Relaxed surfaces of Li8HfO6 (R-3)

Miller indices refer to the conventional cell with roughly a = 5.4 Å, c = 15.3 Å. A slab's termination, or an adsorbate's site, needn't be the most stable one. Unless it was free, the lattice is the bulk crystal's, which may come from another functional.

A (0001) slab with C added as an adsorbate (1 C, 2 Hf, 16 Li and 12 O atoms, net moment 2 μB), relaxed in RPBE with the first 18 atoms held:
31
Lattice="5.5674 0 0 -2.7837 4.8215 0 0 0 24.0292" pbc="T T F"
Li 3.557 0.03 6.296
Li 1.031 1.726 6.296
Li 3.763 3.066 6.296
O -0.844 1.513 6.884
O 1.896 3.334 6.884
O -1.052 4.796 6.884
Li 0 3.214 8.036
Hf 0 0 8.149
Li 2.784 1.607 8.267
O 3.847 0.041 9.415
O 0.896 1.469 9.415
O 3.608 3.311 9.415
Li -0.947 1.802 10.044
Li 1.696 3.101 10.044
Li -0.75 4.74 10.044
Li 3.871 0.114 11.486
Li 0.947 1.412 11.486
Li 3.534 3.296 11.486
O -0.894 1.76 12.106
O 1.711 3.165 12.094
O -0.815 4.73 12.129
Hf -0.026 3.152 13.342
Li 2.705 1.656 13.356
Li 0.168 0.051 13.638
O 0.932 1.778 14.631
O 1.004 4.782 14.568
O -1.636 3.339 14.672
Li 2.176 3.076 15.48
Li 1.665 0.202 15.571
Li -0.692 1.988 15.766
C 3.825 0.108 15.926

A (0001) slab (2 Hf, 16 Li and 12 O atoms), relaxed in RPBE with the first 18 atoms held:
30
Lattice="5.5674 0 0 -2.7837 4.8215 0 0 0 24.0292" pbc="T T F"
Li 3.557 0.03 6.296
Li 1.031 1.726 6.296
Li 3.763 3.066 6.296
O -0.844 1.513 6.884
O 1.896 3.334 6.884
O -1.052 4.796 6.884
Li 0 3.214 8.036
Hf 0 0 8.149
Li 2.784 1.607 8.267
O 3.847 0.041 9.415
O 0.896 1.469 9.415
O 3.608 3.311 9.415
Li -0.947 1.802 10.044
Li 1.696 3.101 10.044
Li -0.75 4.74 10.044
Li 3.871 0.114 11.486
Li 0.947 1.412 11.486
Li 3.534 3.296 11.486
O -0.896 1.745 12.114
O 1.721 3.173 12.114
O -0.824 4.725 12.114
Li 2.782 1.607 13.26
Hf 0 3.214 13.382
Li 2.784 4.82 13.494
O 0.844 1.701 14.646
O -1.732 3.24 14.645
O 0.888 4.701 14.646
Li 1.805 0.149 15.234
Li 4.536 1.488 15.233
Li 2.01 3.184 15.234
